Relaxed surfaces of FeMn2S3 (P4/nmm)

Miller indices refer to the conventional cell with roughly a = 3.7 Å, c = 16.0 Å. A slab's termination, or an adsorbate's site, needn't be the most stable one. Unless it was free, the lattice is the bulk crystal's, which may come from another functional.

A (001) slab (4 Fe, 8 Mn and 12 S atoms), relaxed in r2SCAN with the first 8 atoms held:
24
Lattice="3.6343 0 0 0 7.3365 0 0 0 27.3434" pbc="T T F"
S 2.726 2.637 12.201
S 2.726 6.305 12.201
Mn 0.909 0.836 12.298
Mn 0.909 4.504 12.298
Mn 2.726 2.536 14.736
Mn 2.726 6.204 14.736
S 0.909 0.74 14.771
S 0.909 4.408 14.771
S 2.726 2.631 7.013
S 2.726 6.299 7.013
Mn 0.909 0.84 7.239
Mn 0.909 4.509 7.239
Mn 2.726 2.511 9.578
Mn 2.726 6.179 9.578
S 0.909 0.721 9.693
S 0.909 4.39 9.693
S 2.726 2.549 17.378
S 2.726 6.217 17.378
Fe 2.726 0.677 18.739
Fe 2.726 4.345 18.739
Fe 0.909 2.396 18.863
Fe 0.909 6.065 18.863
S 0.909 0.514 20.208
S 0.909 4.183 20.208
